Computed properties of In3V2NiSe6 (P-62m)

This crystal was modelled from InVSe2 (P-6m2; itself a constructed crystal) by replacing 33.3% of the V by Ni in an ordered pattern.

We optimised the atoms and lattice with plane-wave r2SCAN in our DFT code, keeping the symmetry. For comparison we relaxed it with the hybrid HSE06 (our DFT code), PBEsol (our DFT code) and the machine-learned potential MACE-MPA-0.

Computing times, on virtual CPUs of a shared AMD EPYC server
Method | k-points | One run
r2SCAN (our DFT code) | 6×6×3 | 2.1 min on 1 CPU
PBEsol (our DFT code) | 6×6×3 | 74 s on 1 CPU
r2SCAN+SOC (VASP) | 6×6×3 | not given
r2SCAN (our DFT code, second run) | 6×6×3 | 71 s on 1 CPU
HSE06 (our DFT code) | 6×6×3 | 66 s on 12 CPUs
MACE-MPA-0 | n/a | under 1 s on 1 CPU
PBEsol+DMFT (w2dynamics) | 6×6×4 | not given
One run is the wall time to compute the 12-atom cell from scratch, at fixed geometry with those k-points, plus any analysis of its bands, orbitals and charges, which differs between methods. DMFT's k-points and times are for primitive cells, which can have fewer atoms, and one run covers its bands and all the iterations of its loop.

r2SCAN tends to overstate a metal's moments. HSE06 tends to make a metal's bands too wide and its moments too large, so a GGA is often nearer to measurement. The density of states is a broadened average over interpolated bands, and can be 20% or more from the value at the Fermi level itself. Bulk In3V2NiSe6 was computed with parallel spins. At its relaxed geometry under PBEsol, the lower of two antiparallel starts ends within 15 meV per magnetic atom, so the true order is left open. That test may not hold for r2SCAN, which finds much larger moments.

Hexagonal, P-62m (No. 189), with a = 5.929 Å, c = 8.897 Å
Ni 1b (0, 0, 1/2)
V 2d (1/3, 2/3, 1/2)
Se 6i (0, 0.6697, 0.331)
In 3f (0, 0.6700, 0)

Method | Formation energy (eV/atom) | Spin moment per atom (μB) | Volume per atom (Å³) | Density of states within 0.4 eV of E_F (states/eV per atom)
r2SCAN | −0.472 | 0.31 | 22.57 | 0.47
HSE06 | −0.516 | 0.33 | 22.83 | 0.25
PBEsol | −0.381 | 0.21 | 21.38 | 0.71
MACE-MPA-0 | −0.383 | n/a | 22.69 | n/a

It has no band gap in r2SCAN. It has none in HSE06 either. LDA in the program VASP disagrees on the spin moment per atom, giving 0.00 μB. The hybrid HISS in our DFT code has no result, as its electronic state failed the program's own checks. Dynamical mean-field theory (PBEsol+DMFT in w2dynamics; U = 8.5 eV and J = 0.93 eV on Ni d; U = 4.9 eV and J = 0.64 eV on V d; a static U of 3 eV on Se p) describes the paramagnet at 600 K. Such results depend on U and J, and some true Mott insulators stay metals. The paramagnet is a metal whose quasiparticles are damped, so its mass enhancement is rough. It has a mass enhancement of 2.1 and unscreened d moments of up to 1.1 μB.

At 0 K, r2SCAN finds a vibration that is very soft or unstable.